Relaxed point defects in TiSi3O8 (P2)

Each is one defect in a periodic cell, named by the atoms that it adds and removes. Nearby atoms may have rearranged, and its site needn't be the most stable one. Unless it was free, the lattice is the bulk crystal's, which may come from another functional.

O in place of one Si atom (O49Si17Ti6, charge -2), loosely relaxed in r2SCAN:
72
Lattice="0 -9.6776 0 9.1296 -4.8388 0.0502 0.0024 0 11.0493" pbc="T T T"
O 1.273 -6.016 0.787
O 5.96 -3.667 0.759
O 1.232 -1.185 0.802
O 5.759 -8.644 0.873
O 8.49 -13.681 1.35
O 3.78 -10.593 1.259
O 8.37 -8.807 1.277
O 3.785 -5.53 1.453
Si 7.044 -13.188 1.904
Si 6.962 -8.349 1.914
Si 2.365 -1.31 1.94
Si 2.396 -6.092 1.963
O 6.985 -6.789 2.324
O 7.177 -11.633 2.379
O 2.511 -7.638 2.435
O 2.371 -2.83 2.464
O 2.036 -10.044 3.229
O 6.774 -9.196 3.297
O 1.845 -5.258 3.26
O 6.741 -4.374 3.271
Si 6.885 -10.759 3.711
Si 6.824 -5.932 3.698
Si 2.195 -8.518 3.754
Si 2.064 -3.741 3.772
O 5.445 -11.158 4.325
O 5.464 -6.37 4.449
O 0.853 -7.982 4.473
O 0.745 -3.252 4.542
O 8.096 -6.242 4.63
O 3.355 -3.658 4.736
O 8.098 -10.961 4.757
O 3.443 -8.437 4.786
Si 0.041 -7.032 5.518
Ti 4.549 -2.527 5.513
Si 9.071 -7.084 5.593
Ti 4.626 -7.378 5.687
O 1.027 -1.252 6.207
O 1.066 -6.047 6.303
O 5.803 -3.434 6.325
O 8.416 -12.787 6.626
O 3.619 -11.164 6.679
O 5.785 -8.346 6.681
O 8.39 -8.065 6.692
O 3.635 -6.321 6.729
O 7.265 -5.435 7.205
Si 7.104 -3.894 7.243
Si 2.195 -10.722 7.294
Si 2.244 -5.873 7.406
Si 7.128 -8.569 7.558
O 2.296 -9.16 7.708
O 7.196 -10.168 7.894
O 2.376 -4.329 7.85
O 6.815 -12.712 8.646
O 1.867 -1.89 8.637
O 1.918 -6.792 8.712
Si 6.825 -11.178 9.133
Si 2.053 -8.358 9.104
O 7.065 -7.984 9.111
O 7.453 -6.546 9.229
Si 2.088 -3.411 9.171
O 5.4 -10.691 9.777
O 0.669 -8.884 9.758
O 4.839 -5.693 9.819
O 0.688 -3.96 9.779
O 3.276 -8.652 10.131
O 7.936 -11.002 10.303
O 3.214 -3.425 10.296
O 7.797 -6.368 10.616
Ti 4.563 -9.618 10.986
Ti 4.508 -4.608 11.013
Ti 9.121 -9.884 11.078
Ti 9.054 -5.106 11.077

O in place of one Si atom (O49Si17Ti6, charge -4), loosely relaxed in r2SCAN:
72
Lattice="0 -9.6776 0 9.1296 -4.8388 0.0502 0.0024 0 11.0493" pbc="T T T"
O 5.811 -8.639 0.783
O 5.631 -3.954 0.928
O 1.136 -1.211 0.925
O 8.445 -8.789 0.959
O 3.469 -5.758 1.027
O 3.721 -10.546 1.122
O 0.858 -6.017 1.145
O 8.226 -13.658 1.182
Si 7.112 -8.551 1.798
Si 2.392 -1.339 1.909
Si 2.204 -6.172 1.958
Si 6.853 -3.698 1.965
O 2.42 -7.702 2.441
O 2.511 -2.878 2.381
O 6.72 -11.869 2.465
O 7.052 -7.044 2.461
O 6.786 -9.463 3.127
O 2.124 -10.141 3.248
O 2.11 -5.248 3.285
O 6.748 -4.632 3.281
Si 6.642 -10.946 3.811
Si 2.063 -8.599 3.752
Si 6.792 -6.161 3.795
Si 2.218 -3.718 3.752
O 0.605 -8.278 4.333
O 0.896 -3.115 4.467
O 5.392 -6.438 4.555
O 5.298 -11.21 4.651
O 7.937 -11.225 4.72
O 3.474 -3.56 4.712
O 3.245 -8.401 4.825
O 8.027 -6.328 4.835
Si 0.031 -7.161 5.457
Si 0.073 -2.27 5.576
Ti 4.504 -7.529 5.773
O 1.141 -6.246 6.004
Ti 4.265 -2.553 5.99
O 5.964 -8.582 6.155
O 0.988 -1.212 6.392
O 5.744 -3.477 6.515
O 8.385 -12.984 6.608
O 3.585 -10.628 6.675
O 8.522 -8.15 6.666
Si 7.12 -8.682 7.264
Si 7.062 -13.415 7.379
Si 2.172 -10.367 7.426
O 4.088 -6.867 7.368
O 3.065 -3.422 7.398
O 7.194 -10.215 7.766
O 2.067 -8.799 7.78
O 7.126 -5.316 7.773
O 3.074 -6.534 8.323
O 6.74 -7.786 8.568
O 6.86 -12.601 8.787
Si 2.408 -3.185 8.849
O 2.079 -1.555 8.817
Si 6.781 -11.017 9.122
Si 2.107 -7.796 9.138
Si 6.821 -6.25 9.067
O 1.049 -3.853 9.471
O 5.302 -10.571 9.619
O 1.304 -6.458 9.686
O 5.454 -5.829 9.807
O 0.899 -8.814 9.916
O 3.529 -3.541 10.021
O 3.372 -8.38 10.123
O 8.018 -6.101 10.122
O 7.811 -10.693 10.286
Ti 0.325 -5.176 10.629
Ti 4.525 -9.497 10.901
Ti 4.463 -4.791 10.907
Ti 0.026 -0.176 10.986

O in place of one Si atom (O49Si17Ti6, charge +1, atomic moments summing to 0.8 μB), loosely relaxed in r2SCAN:
72
Lattice="0 -9.6776 0 9.1296 -4.8388 0.0502 0.0024 0 11.0493" pbc="T T T"
Ti 0.013 -5.048 0.047
Ti 4.714 -4.699 0.055
O 0.905 -1.155 0.747
O 1.226 -6.105 0.856
O 5.674 -8.554 0.956
O 3.529 -10.581 1.087
O 5.657 -3.589 1.098
O 8.264 -13.544 1.182
O 3.816 -5.737 1.174
O 8.297 -8.807 1.27
Si 2.145 -1.318 1.816
Si 2.427 -6.202 1.922
Si 6.924 -8.317 1.965
Si 6.959 -13.106 2.06
O 7.076 -6.744 2.349
O 2.221 -2.867 2.257
O 2.598 -7.722 2.407
O 7.094 -11.557 2.45
O 1.883 -10.096 3.144
O 2.116 -5.278 3.211
O 6.717 -9.13 3.364
O 6.859 -4.363 3.38
Si 2.124 -3.719 3.639
Si 2.194 -8.607 3.711
Si 6.918 -10.673 3.803
Si 6.91 -5.946 3.766
O 0.869 -8.008 4.423
O 5.515 -6.405 4.445
O 0.787 -3.321 4.438
O 5.612 -11.159 4.61
O 3.425 -3.465 4.564
O 8.236 -10.863 4.7
O 3.442 -8.591 4.744
O 8.14 -6.236 4.77
Si 0.11 -7.004 5.438
Si 0.052 -2.358 5.508
Ti 4.623 -7.484 5.588
Ti 4.632 -2.623 5.595
O 1.132 -6.052 6.235
O 1.142 -1.44 6.276
O 5.813 -3.769 6.401
O 8.404 -12.733 6.558
O 8.43 -8.145 6.633
O 5.81 -8.326 6.673
O 3.69 -6.392 6.661
O 3.747 -11.278 6.79
Si 7.148 -13.392 7.306
Si 2.301 -5.92 7.328
Si 2.301 -10.834 7.364
Si 7.163 -8.642 7.482
O 2.306 -9.259 7.744
O 7.729 -5.221 7.69
O 2.46 -4.383 7.806
O 7.236 -10.224 7.869
O 1.958 -6.816 8.642
O 6.751 -12.643 8.701
O 2.057 -1.974 8.755
Si 2.089 -8.365 9.079
O 7.161 -8.114 9.053
Si 6.808 -11.094 9.194
Si 2.237 -3.528 9.167
O 5.061 -5.985 9.436
O 6.369 -6.019 9.372
O 5.396 -10.617 9.828
O 0.681 -8.836 9.778
O 0.905 -4.003 9.928
O 3.319 -8.535 10.117
O 3.539 -3.747 10.149
O 7.955 -10.963 10.32
O 6.852 -5.433 10.579
Ti 4.516 -9.557 11.025
Ti 8.868 -4.964 10.982

O in place of one Si atom (O49Si17Ti6, charge -1, atomic moments summing to 0.9 μB), loosely relaxed in r2SCAN:
72
Lattice="0 -9.6776 0 9.1296 -4.8388 0.0502 0.0024 0 11.0493" pbc="T T T"
Ti 9.123 -9.879 0.057
O 1.188 -1.179 0.75
O 1.276 -6.041 0.769
O 5.906 -3.659 0.771
O 5.776 -8.593 0.88
O 8.448 -13.666 1.249
O 3.744 -10.566 1.24
O 8.375 -8.836 1.331
O 3.793 -5.585 1.387
Si 7.025 -13.187 1.888
Si 2.404 -6.122 1.937
Si 2.329 -1.313 1.899
Si 6.964 -8.374 1.96
O 7.156 -11.644 2.381
O 2.511 -7.665 2.419
O 7.067 -6.821 2.387
O 2.365 -2.84 2.405
O 1.971 -10.065 3.19
O 1.887 -5.267 3.234
O 6.694 -9.238 3.317
O 6.78 -4.388 3.252
Si 6.874 -10.796 3.733
Si 2.175 -8.549 3.729
Si 6.847 -5.931 3.725
Si 2.064 -3.739 3.723
O 5.501 -11.28 4.438
O 5.457 -6.358 4.434
O 0.712 -3.244 4.448
O 0.843 -8.004 4.462
O 8.126 -10.946 4.739
O 3.327 -3.629 4.729
O 3.43 -8.489 4.759
O 8.061 -6.181 4.763
Si 0.05 -7.034 5.495
Ti 4.594 -7.395 5.63
Si 9.129 -7.088 5.563
Ti 4.592 -2.662 5.594
O 1.128 -1.293 6.161
O 1.069 -6.052 6.284
O 5.815 -3.705 6.387
O 8.397 -12.786 6.602
O 5.818 -8.268 6.653
O 8.442 -8.036 6.694
O 3.641 -6.306 6.676
O 3.7 -11.258 6.755
Si 2.257 -10.757 7.295
Si 7.145 -3.843 7.345
Si 2.253 -5.865 7.374
Si 7.153 -8.542 7.505
O 7.6 -5.356 7.593
O 2.364 -9.189 7.701
O 2.368 -4.326 7.844
O 7.227 -10.114 7.908
O 1.84 -1.891 8.634
O 6.787 -12.624 8.67
O 1.948 -6.796 8.671
Si 2.098 -8.353 9.073
O 7.072 -7.979 9.091
Si 6.812 -11.093 9.161
Si 2.054 -3.413 9.165
O 6.957 -6.547 9.386
O 0.698 -8.861 9.724
O 4.845 -5.569 9.735
O 5.382 -10.615 9.775
O 0.656 -3.957 9.779
O 3.297 -8.596 10.135
O 7.91 -10.964 10.34
O 3.166 -3.411 10.308
O 7.757 -6.36 10.498
Ti 4.56 -9.566 11.012
Ti 9.054 -5.075 11.004
Ti 4.465 -4.562 11.01

O in place of one Si atom (O49Si17Ti6, charge -3, atomic moments summing to 0.9 μB), loosely relaxed in r2SCAN:
72
Lattice="0 -9.6776 0 9.1296 -4.8388 0.0502 0.0024 0 11.0493" pbc="T T T"
Ti 9.108 -5.07 0.066
O 5.773 -8.639 0.777
O 8.41 -8.813 0.886
O 5.799 -3.876 0.865
O 1.08 -1.393 0.854
O 3.616 -10.465 1.059
O 1.055 -5.844 1.087
O 3.669 -5.736 1.125
O 8.355 -13.708 1.375
Si 7.102 -8.554 1.759
Si 2.331 -1.361 1.852
Si 2.337 -6.114 1.972
Si 6.922 -3.7 2.03
O 2.407 -7.673 2.407
O 7.088 -7.037 2.396
O 2.558 -2.866 2.391
O 6.823 -11.885 2.577
O 1.966 -10.121 3.145
O 6.816 -9.446 3.116
O 2.21 -5.246 3.34
O 6.662 -4.666 3.303
Si 2.023 -8.598 3.684
Si 6.789 -6.207 3.753
Si 2.249 -3.691 3.763
Si 6.707 -10.899 3.869
O 0.618 -8.191 4.353
O 0.876 -3.172 4.447
O 5.389 -6.585 4.479
O 5.378 -11.157 4.729
O 8.031 -11.086 4.799
O 3.221 -8.492 4.759
O 8.013 -6.365 4.81
O 3.465 -3.459 4.758
Si 0.032 -7.153 5.506
Si 0.055 -2.314 5.551
Ti 4.524 -7.672 5.677
Ti 4.301 -2.515 6.038
O 1.191 -6.245 6.118
O 5.957 -8.65 6.207
O 0.987 -1.269 6.361
O 5.775 -3.505 6.486
O 8.401 -12.942 6.652
O 3.572 -10.595 6.711
O 8.507 -8.177 6.659
O 3.982 -6.879 7.221
Si 7.127 -8.692 7.312
Si 7.06 -13.414 7.395
Si 2.126 -10.399 7.42
O 3.159 -3.411 7.465
O 1.901 -8.842 7.775
O 7.169 -5.311 7.784
O 7.236 -10.205 7.854
O 2.851 -6.555 7.964
O 6.721 -7.755 8.58
O 6.819 -12.611 8.796
O 2.051 -1.564 8.822
Si 2.423 -3.178 8.881
Si 1.99 -7.876 9.144
Si 6.759 -6.214 9.072
Si 6.791 -11.038 9.186
O 1.042 -3.878 9.42
O 1.281 -6.485 9.601
O 5.312 -10.564 9.667
O 5.335 -5.765 9.694
O 0.899 -8.865 10.028
O 3.394 -8.296 9.971
O 3.48 -3.517 10.116
O 7.86 -6.037 10.222
O 7.832 -10.802 10.358
Ti 0.322 -5.153 10.606
Ti 4.483 -9.442 10.86
Ti 4.536 -4.713 10.944

Ti in place of one O atom (O47Si18Ti7, charge +2, atomic moments summing to 1.7 μB), loosely relaxed in r2SCAN:
72
Lattice="0 -9.6776 0 9.1296 -4.8388 0.0502 0.0024 0 11.0493" pbc="T T T"
Ti 4.6 -9.473 0.029
Ti 4.484 -4.812 0.14
O 1.251 -1.212 0.616
O 1.242 -6.21 0.69
O 5.729 -3.876 1.044
O 8.331 -8.95 1.142
O 8.397 -13.568 1.159
O 5.696 -8.329 1.173
O 3.777 -10.473 1.271
O 3.697 -5.997 1.518
Si 2.298 -10.868 1.838
Si 7.046 -13.184 1.942
Si 7.155 -8.368 2.017
Si 2.093 -6.289 2.049
O 7.083 -11.62 2.352
O 7.4 -6.824 2.489
O 2.337 -2.642 2.514
Ti 4.699 -7.318 2.661
O 1.817 -9.73 2.897
O 1.727 -5.126 3.108
O 6.988 -4.361 3.333
O 6.809 -9.226 3.354
Si 1.97 -8.24 3.489
Si 2 -3.651 3.73
Si 6.83 -10.82 3.752
Si 7.094 -5.887 3.805
O 3.516 -8.179 4.14
O 5.567 -6.385 4.234
O 5.385 -11.233 4.336
O 0.682 -3.185 4.527
O 0.869 -7.986 4.627
O 3.295 -3.711 4.692
O 8.004 -11.098 4.818
O 8.095 -6.107 5.018
Ti 4.582 -7.4 5.536
Ti 4.556 -2.685 5.495
Si 9.081 -11.935 5.688
Si 0.022 -2.277 5.69
O 5.815 -3.769 6.206
O 5.781 -8.454 6.335
O 0.918 -6.064 6.43
O 1.135 -1.383 6.433
O 3.555 -6.351 6.535
O 8.354 -12.945 6.729
O 3.761 -11.291 6.707
O 8.366 -8.059 6.788
Si 6.961 -3.82 7.346
Si 2.391 -10.807 7.416
Si 6.988 -8.609 7.415
Si 2.23 -5.878 7.353
O 7.1 -10.165 7.82
O 2.544 -9.228 7.773
O 2.467 -4.346 7.815
O 7.047 -5.341 7.902
O 6.488 -12.594 8.615
O 2.108 -6.78 8.697
O 6.575 -7.781 8.755
O 2.179 -1.941 8.812
Si 6.74 -11.085 9.103
Si 2.175 -8.344 9.09
Si 6.685 -6.232 9.206
Si 2.164 -3.512 9.18
O 0.74 -8.824 9.647
O 0.72 -3.996 9.73
O 5.44 -10.51 9.898
O 5.275 -5.799 9.924
O 7.964 -11.067 10.157
O 3.32 -8.529 10.256
O 7.83 -6.088 10.328
O 3.249 -3.814 10.372
Ti 0.021 -5.159 10.903
Ti 9.117 -5.011 10.972

Ti in place of one O atom (O47Si18Ti7, charge +4), relaxed in r2SCAN:
72
Lattice="0 -9.6776 0 9.1296 -4.8388 0.0502 0.0024 0 11.0493" pbc="T T T"
Ti 4.451 -4.821 0.098
O 1.294 -6.055 0.657
O 1.171 -1.267 0.659
O 8.345 -8.791 1.122
O 5.709 -3.989 1.065
O 8.397 -13.588 1.153
O 3.728 -10.555 1.194
O 5.608 -8.426 1.348
O 3.719 -6.144 1.622
Si 2.271 -1.249 1.827
Si 7.038 -13.21 1.913
Si 7.155 -8.467 2.074
Si 1.982 -6.282 2.074
O 7.051 -11.639 2.29
O 2.345 -2.677 2.536
Ti 4.865 -7.173 2.603
O 6.955 -6.871 2.566
O 1.863 -9.747 2.891
O 1.746 -5.144 3.166
O 6.985 -4.355 3.339
O 6.97 -9.304 3.424
Si 1.954 -8.24 3.398
Si 6.912 -10.919 3.753
O 3.677 -8.042 3.783
Si 2.025 -3.656 3.78
Si 7 -5.832 3.91
O 5.416 -6.289 4.283
O 5.468 -11.256 4.367
O 0.701 -3.185 4.561
O 8.142 -11.296 4.712
O 3.332 -3.729 4.72
O 1.169 -7.995 4.766
O 8.057 -6.164 5.013
Ti 4.452 -7.419 5.546
Ti 4.587 -2.679 5.514
Si 0.048 -7.177 5.664
Si 0.022 -2.292 5.721
O 5.845 -3.766 6.237
O 5.743 -8.288 6.332
O 3.489 -6.387 6.544
O 0.876 -6.055 6.497
O 1.097 -1.363 6.463
O 3.751 -11.208 6.625
O 8.427 -13.053 6.7
O 8.335 -8.072 6.796
Si 2.398 -10.745 7.377
Si 6.958 -8.592 7.429
Si 2.181 -5.845 7.413
Si 7.019 -3.853 7.352
O 6.97 -10.169 7.735
O 2.55 -9.152 7.717
O 2.494 -4.316 7.818
O 7.053 -5.382 7.9
O 6.618 -12.618 8.639
O 6.549 -7.806 8.791
O 2.112 -6.747 8.753
O 2.264 -1.865 8.793
Si 6.738 -11.078 9.062
Si 2.169 -8.332 9.079
Si 6.672 -6.245 9.211
Si 2.202 -3.429 9.156
O 0.751 -8.854 9.632
O 0.739 -3.872 9.697
O 5.409 -10.583 9.87
O 5.231 -5.804 9.896
O 7.967 -10.891 10.104
O 3.328 -8.548 10.236
O 7.771 -6.092 10.373
O 3.265 -3.76 10.37
Ti 0.032 -5.019 10.861
Ti 4.562 -9.551 11.037
Ti 9.104 -5.031 10.953

Ti in place of one O atom (O47Si18Ti7, charge +6), loosely relaxed in r2SCAN:
72
Lattice="0 -9.6776 0 9.1296 -4.8388 0.0502 0.0024 0 11.0493" pbc="T T T"
Ti 0.427 -5.013 0.042
O 2.337 -5.532 0.599
O 1.157 -1.133 0.703
O 5.428 -3.87 0.907
Ti 6.282 -5.797 1.017
O 3.746 -10.541 1.094
O 7.816 -4.292 1.094
O 8.91 -8.893 1.52
O 4.51 -6.202 1.588
Si 2.347 -1.306 1.816
Si 6.682 -13.113 1.94
Si 2.883 -6.222 2.06
O 2.439 -2.88 2.199
O 6.962 -11.658 2.432
O 2.401 -7.71 2.357
O 7.28 -6.91 2.489
Si 8.187 -8.332 2.818
O 6.39 -4.643 3.03
O 1.956 -10.145 3.114
O 2.283 -5.241 3.197
O 7.082 -9.259 3.483
Si 2.11 -3.674 3.579
Si 2.039 -8.636 3.701
Si 6.822 -10.827 3.877
Si 6.695 -6.013 3.876
O 0.367 -3.192 3.942
O 5.338 -11.138 4.4
O 0.636 -8.23 4.366
O 5.328 -6.57 4.417
O 3.255 -8.539 4.751
O 7.956 -6.061 4.836
O 3.011 -3.302 4.819
O 7.973 -11.244 4.885
Si 9.044 -7.064 5.485
Si 9.096 -12.165 5.595
Ti 4.474 -2.484 5.633
Ti 4.49 -7.629 5.678
O 1.173 -1.4 5.925
O 1.084 -6.349 6.182
O 5.813 -8.685 6.356
O 5.719 -3.499 6.486
O 8.378 -8.019 6.578
O 8.376 -13.076 6.731
O 3.69 -11.059 6.811
O 3.688 -6.463 6.813
Si 2.161 -10.676 7.152
Si 2.205 -5.966 7.261
Si 7.071 -8.623 7.361
Si 6.98 -13.337 7.496
O 2.054 -9.11 7.544
O 2.159 -4.363 7.563
O 7.508 -10.025 8.028
O 7 -5.173 8.141
O 1.705 -1.856 8.476
O 6.558 -7.709 8.641
O 1.902 -6.712 8.711
O 6.82 -12.428 8.842
Si 1.954 -3.4 8.822
Si 1.96 -8.308 8.936
Si 6.557 -6.239 9.214
Si 7.124 -10.928 9.304
O 0.615 -8.773 9.757
O 0.737 -3.854 9.813
O 3.322 -3.575 9.785
O 3.252 -8.698 9.891
O 5.79 -10.317 10.076
O 5.24 -5.859 10.209
O 8.293 -10.906 10.47
O 7.555 -6.267 10.597
Ti 4.446 -9.535 10.865
Ti 9.058 -5.075 10.943
Ti 3.98 -4.653 10.958

Ti in place of one O atom (O47Si18Ti7, charge -2), loosely relaxed in r2SCAN:
72
Lattice="0 -9.6776 0 9.1296 -4.8388 0.0502 0.0024 0 11.0493" pbc="T T T"
Ti 0.009 -5.005 0.012
Ti 0.024 -0.269 0.013
Ti 4.703 -9.153 0.141
Ti 4.64 -4.408 0.066
Ti 5.568 -6.648 0.609
O 1.375 -6.002 0.682
O 1.361 -1.247 0.738
O 5.918 -3.4 0.95
O 3.891 -5.798 1.347
O 8.477 -13.712 1.366
O 8.322 -8.907 1.351
O 3.856 -10.283 1.472
Si 6.737 -8.636 1.828
Si 2.479 -10.92 1.923
Si 2.414 -6.188 1.887
Si 7.11 -13.152 2.018
O 6.839 -6.895 2.253
O 2.332 -7.697 2.437
O 2.632 -2.796 2.407
O 7.374 -11.673 2.605
O 1.999 -5.231 3.133
O 1.83 -10.122 3.212
O 6.723 -4.473 3.258
O 6.785 -9.232 3.407
Si 1.988 -8.602 3.733
Si 6.778 -6.038 3.664
Si 2.211 -3.727 3.66
Si 6.904 -10.767 3.862
O 5.481 -11.292 4.422
O 0.61 -8.1 4.433
O 5.426 -6.425 4.441
O 0.848 -3.223 4.353
O 8.06 -6.301 4.61
O 3.403 -3.734 4.747
O 3.198 -8.501 4.797
O 8.042 -10.943 5.002
Si 0.028 -2.307 5.392
Ti 4.546 -7.55 5.581
Si 0.005 -7.115 5.572
Ti 4.59 -2.661 5.595
O 1.185 -6.214 6.185
O 1.022 -1.286 6.167
O 5.837 -8.645 6.284
O 5.861 -3.688 6.4
O 8.432 -8.117 6.513
O 3.619 -11.233 6.664
O 8.437 -12.852 6.775
O 3.738 -6.442 6.797
Si 2.2 -10.762 7.277
Si 7.107 -8.637 7.283
Si 2.292 -5.966 7.339
Si 7.068 -13.359 7.472
O 2.3 -9.218 7.743
O 2.294 -4.395 7.714
O 7.355 -10.103 7.909
O 7.33 -5.178 8.01
O 6.761 -7.638 8.497
O 1.849 -1.969 8.582
O 6.605 -12.447 8.723
O 1.874 -6.811 8.651
Si 2.059 -8.357 9.126
Si 2.01 -3.512 9.069
Si 6.815 -10.915 9.237
Si 6.793 -6.187 9.162
O 0.647 -8.873 9.748
O 0.588 -3.914 9.72
O 5.505 -10.262 9.846
O 5.38 -5.725 9.795
O 3.194 -3.708 10.111
O 3.235 -8.48 10.183
O 7.984 -10.998 10.354
O 7.78 -6.186 10.462

Ti in place of one O atom (O47Si18Ti7, charge +3, atomic moments summing to 0.9 μB), loosely relaxed in r2SCAN:
72
Lattice="0 -9.6776 0 9.1296 -4.8388 0.0502 0.0024 0 11.0493" pbc="T T T"
Ti 4.456 -4.809 0.105
O 1.244 -6.124 0.678
O 1.183 -1.241 0.668
O 8.396 -13.574 1.124
O 8.373 -8.811 1.137
O 5.721 -3.964 1.057
O 3.74 -10.572 1.215
O 5.655 -8.449 1.263
O 3.683 -6.042 1.546
Si 2.276 -1.231 1.846
Si 7.05 -13.204 1.91
Si 7.141 -8.465 2.039
Si 2.021 -6.296 2.062
O 7.061 -11.636 2.293
O 7.004 -6.876 2.546
O 2.313 -2.673 2.533
Ti 4.867 -7.094 2.57
O 1.883 -9.732 2.909
O 1.727 -5.152 3.149
O 7.027 -4.358 3.324
O 6.96 -9.298 3.4
Si 2.024 -8.228 3.446
Si 6.898 -10.9 3.744
Si 2.02 -3.674 3.765
O 3.656 -8.035 3.928
Si 7.029 -5.845 3.882
O 5.45 -11.257 4.346
O 5.483 -6.252 4.345
O 0.721 -3.212 4.59
O 8.102 -11.266 4.74
O 1.101 -7.998 4.734
O 3.345 -3.74 4.682
O 8.105 -6.157 4.981
Ti 4.508 -7.361 5.524
Ti 4.574 -2.677 5.497
Si 0.025 -7.174 5.656
Si 0.025 -2.298 5.719
O 5.824 -3.744 6.247
O 5.735 -8.353 6.312
O 3.48 -6.382 6.542
O 0.862 -6.069 6.502
O 1.088 -1.367 6.479
O 3.733 -11.233 6.631
O 8.404 -13.045 6.703
O 8.324 -8.069 6.789
Si 2.39 -10.757 7.392
Si 6.939 -8.602 7.406
Si 2.182 -5.864 7.403
Si 6.999 -3.842 7.357
O 2.552 -9.175 7.746
O 6.988 -10.173 7.757
O 2.47 -4.327 7.814
O 7.032 -5.374 7.892
O 6.598 -12.615 8.649
O 6.533 -7.799 8.762
O 2.114 -6.756 8.753
O 2.245 -1.886 8.801
Si 6.734 -11.075 9.081
Si 2.181 -8.336 9.096
Si 6.665 -6.247 9.203
Si 2.184 -3.452 9.159
O 0.749 -8.849 9.632
O 0.732 -3.901 9.713
O 5.411 -10.569 9.887
O 5.239 -5.802 9.904
O 7.964 -10.924 10.123
O 3.324 -8.546 10.26
O 7.788 -6.098 10.343
O 3.259 -3.77 10.361
Ti 0.03 -5.053 10.886
Ti 9.107 -5.03 10.948
Ti 4.572 -9.542 11.073

Ti in place of one O atom (O47Si18Ti7, charge +1, atomic moments summing to 2.5 μB), loosely relaxed in r2SCAN:
72
Lattice="0 -9.6776 0 9.1296 -4.8388 0.0502 0.0024 0 11.0493" pbc="T T T"
Ti 4.483 -4.813 0.162
O 1.298 -1.185 0.589
O 1.293 -6.248 0.712
O 5.778 -8.353 1.094
O 5.745 -3.853 1.055
O 8.403 -13.576 1.151
O 8.425 -8.966 1.214
O 3.773 -10.358 1.378
O 3.758 -5.999 1.514
Si 7.057 -13.192 1.948
Si 2.291 -10.825 1.86
Si 7.183 -8.372 1.992
Si 2.182 -6.315 2.064
O 7.113 -11.628 2.368
O 7.43 -6.835 2.475
O 2.33 -2.611 2.516
Ti 4.665 -7.527 2.653
O 1.702 -9.727 2.91
O 1.77 -5.118 3.086
O 6.775 -9.224 3.329
O 7.023 -4.369 3.339
Si 1.975 -8.246 3.503
Si 6.824 -10.812 3.746
Si 2.007 -3.647 3.714
Si 7.051 -5.912 3.781
O 3.507 -8.323 4.167
O 5.517 -6.372 4.156
O 5.385 -11.238 4.334
O 0.68 -3.201 4.515
O 0.877 -7.946 4.644
O 3.293 -3.688 4.692
O 7.99 -11.066 4.827
O 8.034 -6.166 5.014
Ti 4.582 -7.403 5.515
Ti 4.55 -2.673 5.503
Si 9.075 -11.903 5.688
Si 9.129 -7.137 5.723
O 5.814 -8.464 6.305
O 5.801 -3.739 6.251
O 0.882 -6.009 6.432
O 1.1 -1.378 6.406
O 3.509 -6.342 6.492
O 8.351 -12.926 6.72
O 3.726 -11.279 6.696
O 8.388 -8.091 6.795
Si 2.217 -5.861 7.333
Si 2.349 -10.806 7.402
Si 6.989 -8.616 7.408
Si 6.972 -3.803 7.367
O 2.493 -9.229 7.759
O 2.474 -4.338 7.819
O 7.094 -10.163 7.854
O 7.079 -5.326 7.908
O 6.532 -12.592 8.651
O 6.576 -7.765 8.731
O 2.066 -6.771 8.668
O 2.131 -1.947 8.792
Si 6.74 -11.075 9.148
Si 2.145 -8.33 9.072
Si 6.695 -6.225 9.207
Si 2.162 -3.514 9.192
O 0.708 -8.807 9.632
O 0.726 -4.023 9.744
O 5.424 -10.542 9.921
O 5.305 -5.782 9.925
O 7.965 -11.045 10.205
O 3.293 -8.5 10.217
O 7.862 -6.113 10.316
O 3.245 -3.793 10.378
Ti 0.066 -5.184 10.946
Ti 9.125 -5.012 10.967
Ti 4.58 -9.436 11.068

Ti in place of one O atom (O47Si18Ti7, charge +5, atomic moments summing to 0.9 μB), loosely relaxed in r2SCAN:
72
Lattice="0 -9.6776 0 9.1296 -4.8388 0.0502 0.0024 0 11.0493" pbc="T T T"
Ti 0.394 -4.975 0.04
O 2.216 -5.553 0.602
O 1.205 -1.176 0.672
Ti 6.302 -5.77 0.893
O 5.518 -3.868 0.91
O 3.765 -10.509 1.138
O 7.915 -4.305 1.199
O 8.873 -8.829 1.508
O 4.37 -6.095 1.601
Si 2.356 -1.319 1.818
Si 6.738 -13.138 1.993
Si 2.778 -6.218 2.056
O 2.464 -2.888 2.218
O 7.019 -11.643 2.402
O 2.319 -7.719 2.352
O 7.285 -6.865 2.535
Si 8.161 -8.281 2.819
O 1.928 -10.162 3.115
O 2.161 -5.252 3.211
O 6.44 -4.498 3.222
O 7.087 -9.249 3.482
Si 2.076 -3.681 3.584
Si 2.013 -8.647 3.694
Si 6.846 -10.825 3.84
Si 6.701 -5.954 3.888
O 0.358 -3.172 3.948
O 5.348 -11.136 4.335
O 0.626 -8.245 4.396
O 5.332 -6.548 4.409
O 3.253 -8.537 4.714
O 2.996 -3.323 4.82
O 7.975 -11.231 4.883
O 7.932 -6.076 4.897
Si 9.03 -7.082 5.503
Si 9.091 -12.154 5.604
Ti 4.497 -7.625 5.634
Ti 4.469 -2.461 5.573
O 1.157 -1.432 5.969
O 1.08 -6.342 6.197
O 5.81 -8.67 6.352
O 5.708 -3.435 6.459
O 8.392 -8.086 6.569
O 8.361 -13.059 6.736
O 3.699 -11.009 6.728
O 3.688 -6.476 6.78
Si 2.18 -10.694 7.162
Si 2.221 -5.971 7.265
Si 7.072 -8.656 7.354
Si 6.952 -13.338 7.471
O 2.045 -9.13 7.556
O 2.205 -4.377 7.59
O 7.455 -10.084 7.999
O 6.906 -5.208 8.001
O 1.824 -1.881 8.499
O 6.616 -7.735 8.641
O 1.931 -6.731 8.703
O 6.818 -12.478 8.853
Si 1.965 -8.322 8.946
Si 2.022 -3.43 8.876
Si 6.574 -6.236 9.153
Si 7.107 -10.966 9.305
O 0.625 -8.751 9.776
O 0.722 -3.851 9.78
O 3.262 -8.722 9.895
O 3.322 -3.648 9.878
O 5.763 -10.355 10.061
O 5.257 -5.918 10.156
O 8.276 -10.901 10.459
O 7.638 -6.147 10.455
Ti 4.462 -9.534 10.884
Ti 9.086 -5.043 10.995
Ti 4.028 -4.746 11.066
